Relaxed structures: I4/mmm Sr2ZnN2(001) on F-43m ScNiSb(100)

5 cells of Sr2ZnN2(001) on 4 of ScNiSb(100), with [120] along [01-1]; the film is strained by −0.1% and −0.1% in the plane and +0.2% along its normal. The learned potential PET-MAD placed the film on the substrate, for up to three pairs of terminations. DFT then relaxed up to 6 Å on each side of the interface, with the rest of the substrate held and the rest of the film rigid, and the same atoms of each slab alone.

The interface (40 N, 32 Ni, 32 Sb, 32 Sc, 40 Sr and 20 Zn atoms), relaxed in r2SCAN+rVV10:
196
Lattice="0 8.5783 0 -8.5783 0 0 0 0 64" pbc="T T F"
Ni -4.287 2.142 7.49
Ni -8.576 6.431 7.49
Sb -0.002 0.063 8.605
Sb -0.002 4.222 8.61
Sb -4.291 4.352 8.605
Sb -4.291 8.511 8.61
Sc -6.446 2.144 8.735
Sc -2.136 2.144 8.735
Sc -6.425 6.433 8.735
Sc -2.156 6.433 8.735
Ni -6.432 4.287 10.22
Ni -2.144 4.288 10.221
Ni -6.433 8.577 10.221
Ni -2.143 8.576 10.22
Sc -4.289 0.002 11.69
Sb -6.439 2.143 11.722
Sb -2.142 2.142 11.722
Sc -4.288 4.286 11.69
Sc 0 4.291 11.69
Sb -6.431 6.431 11.722
Sb -2.15 6.433 11.722
Sc -8.577 8.575 11.69
Ni -4.289 2.145 13.207
Ni 0 2.145 13.207
Ni -4.289 6.434 13.207
Ni 0 6.434 13.207
Sb -4.289 0 14.723
Sb 0 0 14.723
Sc -6.434 2.145 14.723
Sc -2.145 2.145 14.723
Sb -4.289 4.289 14.723
Sb 0 4.289 14.723
Sc -6.434 6.434 14.723
Sc -2.145 6.434 14.723
Ni -6.434 0 16.24
Ni -2.145 0 16.24
Ni -6.434 4.289 16.24
Ni -2.145 4.289 16.24
Sc -4.289 0 17.756
Sc 0 0 17.756
Sb -6.434 2.145 17.756
Sb -2.145 2.145 17.756
Sc -4.289 4.289 17.756
Sc 0 4.289 17.756
Sb -6.434 6.434 17.756
Sb -2.145 6.434 17.756
Ni -4.289 2.145 19.273
Ni 0 2.145 19.273
Ni -4.289 6.434 19.273
Ni 0 6.434 19.273
Sb -4.289 0 20.789
Sb 0 0 20.789
Sc -6.434 2.145 20.789
Sc -2.145 2.145 20.789
Sb -4.289 4.289 20.789
Sb 0 4.289 20.789
Sc -6.434 6.434 20.789
Sc -2.145 6.434 20.789
Ni -6.434 0 22.306
Ni -2.145 0 22.306
Ni -6.434 4.289 22.306
Ni -2.145 4.289 22.306
Sc -4.289 0 23.822
Sc 0 0 23.822
Sb -6.434 2.145 23.822
Sb -2.145 2.145 23.822
Sc -4.289 4.289 23.822
Sc 0 4.289 23.822
Sb -6.434 6.434 23.822
Sb -2.145 6.434 23.822
Ni -4.289 2.145 25.338
Ni 0 2.145 25.338
Ni -4.289 6.434 25.338
Ni 0 6.434 25.338
Sb -8.568 0.002 26.818
Sb -4.293 0.009 26.846
Sb -8.573 4.298 26.847
Sc -2.147 6.446 26.837
Sc -6.433 2.144 26.879
Sc -2.143 2.168 26.857
Sb -4.29 4.293 26.866
Sc -6.424 6.433 26.882
Ni -2.15 0.059 28.273
Ni -6.409 0.01 28.358
Ni -6.42 4.278 28.363
Ni -2.157 4.314 28.382
Sc -8.565 0.021 29.779
Sc -0.027 4.31 29.835
Sc -4.256 0.074 29.895
Sb -2.142 2.166 29.909
Sc -4.282 4.255 29.915
Sb -2.183 6.561 29.854
Sb -6.466 2.142 29.97
Sb -6.425 6.422 29.98
Ni -0.107 1.959 31.455
Ni -1.989 4.766 31.532
Sr -1.094 7.642 33.034
Sr -6.212 0.864 33.114
Sr -2.871 2.436 33.136
Sr -4.567 6.094 33.063
Sr -7.698 4.399 33.169
N -0.169 1.727 33.278
N -1.873 5.089 33.293
N -3.656 8.514 33.356
N -5.296 3.487 33.477
N -7.105 6.919 33.538
Zn -0.185 1.706 35.114
Zn -1.892 5.014 35.131
Zn -3.643 8.541 35.184
Zn -5.291 3.455 35.279
Zn -7.071 6.9 35.328
N -0.183 1.7 36.935
N -1.896 5.136 36.941
N -3.61 8.568 37.008
N -5.323 3.417 37.096
N -7.046 6.849 37.138
Sr -6.183 0.852 37.225
Sr -2.76 2.547 37.218
Sr -7.885 4.28 37.23
Sr -4.482 5.995 37.226
Sr -1.042 7.703 37.206
Sr -0.18 1.702 39.566
Sr -5.327 3.418 39.566
Sr -1.896 5.134 39.566
Sr -7.043 6.849 39.566
Sr -3.612 8.565 39.566
N -6.186 0.844 39.766
N -2.755 2.559 39.766
N -7.902 4.275 39.766
N -4.47 5.99 39.766
N -1.039 7.706 39.766
Zn -6.186 0.845 41.593
Zn -2.754 2.56 41.593
Zn -7.901 4.276 41.593
Zn -4.47 5.992 41.593
Zn -1.039 7.707 41.593
N -6.185 0.844 43.421
N -2.754 2.56 43.421
N -7.901 4.275 43.421
N -4.469 5.991 43.421
N -1.038 7.707 43.421
Sr -0.18 1.703 43.62
Sr -5.327 3.418 43.62
Sr -1.896 5.134 43.62
Sr -7.043 6.85 43.62
Sr -3.611 8.565 43.62
Sr -6.185 0.845 45.972
Sr -2.754 2.56 45.972
Sr -7.901 4.276 45.972
Sr -4.47 5.992 45.972
Sr -1.038 7.707 45.972
N -0.181 1.701 46.172
N -5.328 3.417 46.172
N -1.897 5.133 46.172
N -7.044 6.848 46.172
N -3.612 8.564 46.172
Zn -0.181 1.702 47.999
Zn -5.328 3.418 47.999
Zn -1.897 5.134 47.999
Zn -7.043 6.849 47.999
Zn -3.612 8.565 47.999
N -0.18 1.702 49.827
N -5.327 3.417 49.827
N -1.896 5.133 49.827
N -7.043 6.849 49.827
N -3.611 8.564 49.827
Sr -6.185 0.845 50.026
Sr -2.753 2.561 50.026
Sr -7.9 4.276 50.026
Sr -4.469 5.992 50.026
Sr -1.038 7.707 50.026
Sr -0.184 1.702 52.371
Sr -5.331 3.417 52.371
Sr -1.9 5.133 52.371
Sr -7.047 6.848 52.371
Sr -3.615 8.564 52.371
N -6.188 0.842 52.556
N -2.756 2.558 52.556
N -7.903 4.273 52.556
N -4.472 5.989 52.556
N -1.04 7.705 52.556
Zn -6.183 0.843 54.38
Zn -2.752 2.559 54.38
Zn -7.899 4.274 54.38
Zn -4.468 5.99 54.38
Zn -1.036 7.706 54.38
N -6.18 0.841 56.2
N -2.748 2.556 56.2
N -7.896 4.272 56.2
N -4.464 5.988 56.2
N -1.033 7.703 56.2
Sr -0.173 1.701 56.49
Sr -5.32 3.417 56.49
Sr -1.889 5.132 56.49
Sr -7.036 6.848 56.49
Sr -3.604 8.564 56.49

The strained slab of I4/mmm Sr2ZnN2(001) alone (40 N, 40 Sr and 20 Zn atoms), relaxed in r2SCAN+rVV10:
100
Lattice="0 8.5783 0 -8.5783 0 0 0 0 38.4" pbc="T T F"
Sr -6.18 0.851 7.553
Sr -2.749 2.567 7.553
Sr -7.896 4.282 7.553
Sr -4.465 5.998 7.553
Sr -1.034 7.714 7.553
N -0.178 1.708 7.784
N -5.325 3.423 7.784
N -1.894 5.139 7.784
N -7.041 6.854 7.784
N -3.609 8.57 7.784
Zn -0.177 1.71 9.608
Zn -5.324 3.425 9.608
Zn -1.893 5.141 9.608
Zn -7.04 6.856 9.608
Zn -3.609 8.572 9.608
N -0.178 1.711 11.429
N -5.325 3.426 11.429
N -1.893 5.142 11.429
N -7.04 6.858 11.429
N -3.609 8.573 11.429
Sr -6.182 0.853 11.634
Sr -2.751 2.568 11.634
Sr -7.897 4.284 11.634
Sr -4.466 6 11.634
Sr -1.035 7.716 11.634
Sr -0.177 1.712 13.968
Sr -5.324 3.427 13.968
Sr -1.893 5.143 13.968
Sr -7.039 6.859 13.968
Sr -3.608 8.574 13.968
N -6.182 0.853 14.168
N -2.751 2.568 14.168
N -7.898 4.284 14.168
N -4.467 6 14.168
N -1.035 7.715 14.168
Zn -6.182 0.854 15.996
Zn -2.751 2.569 15.996
Zn -7.898 4.285 15.996
Zn -4.466 6.001 15.996
Zn -1.035 7.716 15.996
N -6.181 0.853 17.823
N -2.75 2.569 17.823
N -7.897 4.284 17.823
N -4.465 6 17.823
N -1.034 7.716 17.823
Sr -0.176 1.712 18.022
Sr -5.323 3.428 18.022
Sr -1.892 5.143 18.022
Sr -7.039 6.859 18.022
Sr -3.608 8.574 18.022
Sr -6.182 0.854 20.374
Sr -2.75 2.57 20.374
Sr -7.897 4.285 20.374
Sr -4.466 6.001 20.374
Sr -1.035 7.716 20.374
N -0.177 1.71 20.574
N -5.324 3.426 20.574
N -1.893 5.142 20.574
N -7.04 6.857 20.574
N -3.609 8.573 20.574
Zn -0.177 1.712 22.402
Zn -5.324 3.427 22.402
Zn -1.893 5.143 22.402
Zn -7.04 6.859 22.402
Zn -3.608 8.574 22.402
N -0.176 1.711 24.229
N -5.323 3.426 24.229
N -1.892 5.142 24.229
N -7.039 6.858 24.229
N -3.608 8.573 24.229
Sr -6.181 0.854 24.428
Sr -2.75 2.57 24.428
Sr -7.897 4.285 24.428
Sr -4.465 6.001 24.428
Sr -1.034 7.717 24.428
Sr -0.18 1.711 26.773
Sr -5.327 3.426 26.773
Sr -1.896 5.142 26.773
Sr -7.043 6.858 26.773
Sr -3.612 8.573 26.773
N -6.184 0.851 26.958
N -2.752 2.567 26.958
N -7.899 4.282 26.958
N -4.468 5.998 26.958
N -1.037 7.714 26.958
Zn -6.18 0.852 28.782
Zn -2.748 2.568 28.782
Zn -7.895 4.284 28.782
Zn -4.464 5.999 28.782
Zn -1.033 7.715 28.782
N -6.176 0.85 30.602
N -2.745 2.566 30.602
N -7.892 4.281 30.602
N -4.46 5.997 30.602
N -1.029 7.713 30.602
Sr -0.169 1.71 30.892
Sr -5.316 3.426 30.892
Sr -1.885 5.141 30.892
Sr -7.032 6.857 30.892
Sr -3.601 8.573 30.892
